Relaxed structures: Fd-3m Bi2Ir2O7(111) on R-3m Bi2GeTe4(0001)

1 cell of Bi2Ir2O7(111) on 3 of Bi2GeTe4(0001), with [1-10] along [10-10]; the film is strained by +3.0% and +3.0% in the plane and −2.2% along its normal. The learned potential PET-MAD placed the film on the substrate, for up to three pairs of terminations. DFT then relaxed up to 6 Å on each side of the interface, with the rest of the substrate held and the rest of the film rigid, and the same atoms of each slab alone.

The interface (20 Bi, 6 Ge, 8 Ir, 28 O and 24 Te atoms), relaxed in r2SCAN+rVV10:
86
Lattice="0 7.5043 0 -6.4989 -3.7521 0 0 0 51.2" pbc="T T F"
Te -4.33 -2.5 6.881
Te -6.496 1.252 6.881
Te -2.163 1.252 6.881
Bi -4.327 0.001 8.624
Bi -6.493 3.754 8.624
Bi -2.161 3.754 8.624
Te -6.497 -1.249 10.732
Te -2.164 -1.249 10.732
Te -4.331 2.503 10.732
Ge -4.333 -2.501 12.369
Ge -2.166 1.251 12.369
Ge 0 5.003 12.369
Te -4.333 0 14.016
Te 0 0 14.016
Te -2.166 3.752 14.016
Bi -2.166 -1.251 16.109
Bi -4.333 2.501 16.109
Bi 0 2.501 16.109
Te -4.333 -2.501 17.854
Te -2.166 1.251 17.854
Te 0 5.003 17.854
Te -4.333 0 20.976
Te 0 0 20.976
Te -2.166 3.752 20.976
Bi -2.166 -1.251 22.721
Bi -4.333 2.501 22.721
Bi 0 2.501 22.721
Te -4.333 -2.501 24.814
Te -2.166 1.251 24.814
Te 0 5.003 24.814
Ge -4.333 0 26.461
Ge 0 0 26.461
Ge -2.166 3.752 26.461
Te -6.408 -1.247 28.119
Te -4.383 2.576 28.12
Te -2.208 6.174 28.118
Bi -4.33 5.001 29.952
Bi -2.158 1.249 30.239
Bi -0.001 5.003 30.475
Te -0.309 -0.054 32.127
Te -4.218 0.305 32.119
Te -1.959 3.499 32.125
Bi -4.31 -2.462 34.431
O -5.633 -0.329 34.425
O -5.571 2.786 34.413
O -1.804 5.034 34.425
Ir -4.372 1.227 34.685
Ir -1.092 3.16 34.688
Ir -1.046 6.856 34.687
O -3.055 -0.31 35.075
O -0.386 1.258 35.085
O -3.073 2.787 35.082
O -4.335 -2.503 36.538
O -4.69 1.261 36.611
O -0.9 3.422 36.614
O -0.918 6.564 36.613
Bi -0.007 1.283 37.447
Bi -3.287 3.101 37.449
Bi -3.221 -0.648 37.467
Ir -0.004 4.998 37.517
O -2.169 1.25 38.061
O -5.593 -0.272 38.458
O -5.638 2.786 38.459
O -1.774 4.984 38.456
O -6.109 -2.501 39.935
O -3.446 -0.974 39.936
O -3.46 3.458 39.93
Ir -5.415 -0.629 40.39
Ir -5.427 3.122 40.39
Ir -2.172 4.993 40.389
Bi -2.169 1.244 40.491
O -4.735 1.258 40.883
O -0.88 3.457 40.876
O -0.903 6.52 40.88
O -5.251 -1.03 42.309
O -5.167 3.465 42.31
O -2.605 5.05 42.306
O -2.168 1.237 42.671
Bi -4.4 1.592 43.366
Bi -0.752 2.988 43.375
Ir -4.334 4.994 43.364
Bi -1.367 6.645 43.372
O -0.004 4.991 43.978
O -6.016 -2.422 44.265
O -3.425 -1.091 44.264
O -3.568 3.499 44.26

The strained slab of Fd-3m Bi2Ir2O7(111) alone (8 Bi, 8 Ir and 28 O atoms), relaxed in r2SCAN+rVV10:
44
Lattice="0 7.5043 0 -6.4989 -3.7521 0 0 0 24" pbc="T T F"
O -5.633 -0.248 7.054
O -5.629 2.733 7.05
O -1.717 5.002 7.051
Bi -4.411 -2.327 7.178
Ir -4.399 1.261 7.48
Ir -1.06 3.195 7.481
Ir -1.019 6.786 7.468
O -3.081 -0.338 7.799
O -0.337 1.258 7.806
O -3.06 2.8 7.859
O -4.344 -2.476 9.258
O -4.677 1.249 9.376
O -0.906 3.426 9.377
O -0.903 6.578 9.37
Bi -3.241 3.139 10.207
Bi -6.488 -2.52 10.261
Bi -3.259 -0.632 10.273
Ir -6.497 1.25 10.261
O -2.169 1.265 10.803
O -5.582 -0.276 11.208
O -5.643 2.804 11.21
O -1.776 4.991 11.204
O -6.105 -2.496 12.697
O -3.442 -0.969 12.699
O -3.456 3.463 12.693
Ir -5.411 -0.624 13.153
Ir -5.423 3.127 13.153
Ir -2.168 4.998 13.152
Bi -2.165 1.249 13.254
O -4.731 1.263 13.645
O -0.876 3.462 13.639
O -0.899 6.525 13.643
O -5.247 -1.025 15.072
O -5.163 3.47 15.073
O -2.601 5.055 15.069
O -2.164 1.242 15.434
Bi -4.396 1.597 16.129
Bi -0.748 2.993 16.138
Ir -4.33 4.999 16.127
Bi -1.363 6.65 16.135
O 0 4.996 16.74
O -6.012 -2.417 17.028
O -3.421 -1.086 17.027
O -3.564 3.504 17.023

The interface (20 Bi, 6 Ge, 8 Ir, 28 O and 24 Te atoms), relaxed in r2SCAN+rVV10:
86
Lattice="0 7.5043 0 -6.4989 -3.7521 0 0 0 51.2" pbc="T T F"
Te -4.33 -2.5 6.835
Te -6.496 1.252 6.835
Te -2.163 1.252 6.835
Bi -4.327 0.001 8.578
Bi -6.493 3.754 8.578
Bi -2.161 3.754 8.578
Te -6.497 -1.249 10.686
Te -2.164 -1.249 10.686
Te -4.331 2.503 10.686
Ge -4.333 -2.501 12.323
Ge -2.166 1.251 12.323
Ge 0 5.003 12.323
Te -4.333 0 13.97
Te 0 0 13.97
Te -2.166 3.752 13.97
Bi -2.166 -1.251 16.063
Bi -4.333 2.501 16.063
Bi 0 2.501 16.063
Te -4.333 -2.501 17.808
Te -2.166 1.251 17.808
Te 0 5.003 17.808
Te -4.333 0 20.93
Te 0 0 20.93
Te -2.166 3.752 20.93
Bi -2.166 -1.251 22.675
Bi -4.333 2.501 22.675
Bi 0 2.501 22.675
Te -4.333 -2.501 24.768
Te -2.166 1.251 24.768
Te 0 5.003 24.768
Ge -4.333 0 26.415
Ge 0 0 26.415
Ge -2.166 3.752 26.415
Te -0.029 2.522 28.05
Te -4.345 2.469 28.053
Te -2.137 6.265 28.056
Bi -2.17 1.25 30.158
Bi -4.337 4.996 30.157
Bi -0.019 5.006 30.165
Te -6.475 -3.73 31.894
Te -4.332 -0.046 31.898
Te -2.217 3.769 31.907
O -1.092 6.276 34.226
O -4.994 1.325 34.261
O -0.85 3.425 34.271
O -4.488 -2.591 34.671
Bi -3.122 -0.923 35.172
Bi -3.719 2.937 35.249
Ir -0.15 4.927 35.218
Bi -0.073 1.503 35.281
O -2.329 1.141 35.986
O -5.774 -0.343 36.248
O -5.769 2.699 36.243
O -1.901 4.958 36.241
O -6.238 -2.554 37.691
O -3.58 -1.04 37.699
O -3.618 3.397 37.682
Bi -2.395 1.093 38.118
Ir -5.556 -0.685 38.176
Ir -5.575 3.061 38.173
Ir -2.31 4.927 38.169
O -4.884 1.189 38.597
O -1.009 3.425 38.644
O -1.044 6.453 38.615
O -5.384 -1.032 40.125
O -5.381 3.386 40.127
O -2.688 4.917 40.125
O -2.343 1.177 40.54
Bi -1.224 3.094 41.017
Ir -4.48 -2.576 41.089
Bi -4.518 1.182 41.133
Bi -1.213 6.797 41.109
O -6.277 -2.573 42.002
O -3.564 -1.009 41.983
O -3.574 3.372 41.993
O -0.204 4.914 42.113
O -4.111 1.186 43.494
O -1.399 -0.4 43.55
O -1.399 2.778 43.612
Ir -3.443 -0.72 43.88
Ir -0.028 1.174 43.91
Ir -3.47 3.103 43.896
Bi -0.444 4.806 44.203
O -5.338 -1.071 44.332
O -2.74 4.935 44.295
O -5.327 3.468 44.367

The strained slab of Fd-3m Bi2Ir2O7(111) alone (8 Bi, 8 Ir and 28 O atoms), relaxed in r2SCAN+rVV10:
44
Lattice="0 7.5043 0 -6.4989 -3.7521 0 0 0 24" pbc="T T F"
O -1.056 6.332 6.948
O -4.99 1.282 6.96
O -0.912 3.442 6.983
O -4.503 -2.599 7.317
Bi -3.102 -0.927 7.824
Bi -0.084 1.524 7.934
Bi -3.752 2.913 7.89
Ir -0.158 4.924 7.895
O -2.343 1.128 8.654
O -5.793 -0.351 8.925
O -5.754 2.683 8.928
O -1.903 4.996 8.926
O -6.24 -2.554 10.363
O -3.588 -1.036 10.367
O -3.617 3.4 10.359
Bi -2.405 1.101 10.782
Ir -5.573 3.064 10.85
Ir -2.316 4.935 10.845
Ir -5.562 -0.687 10.85
O -4.889 1.19 11.274
O -1.013 3.431 11.322
O -1.046 6.453 11.293
O -5.389 -1.03 12.8
O -5.385 3.389 12.802
O -2.692 4.919 12.8
O -2.347 1.179 13.215
Bi -1.229 3.097 13.692
Ir -4.484 -2.573 13.764
Bi -4.522 1.185 13.808
Bi -1.218 6.799 13.784
O -6.281 -2.571 14.677
O -3.569 -1.007 14.658
O -3.578 3.374 14.668
O -0.208 4.916 14.788
O -1.403 -0.398 16.226
O -4.115 1.188 16.169
O -1.403 2.781 16.287
Ir -3.447 -0.717 16.555
Ir -0.032 1.177 16.585
Ir -3.474 3.105 16.571
Bi -0.448 4.808 16.878
O -5.342 -1.069 17.007
O -5.332 3.47 17.042
O -2.745 4.937 16.97
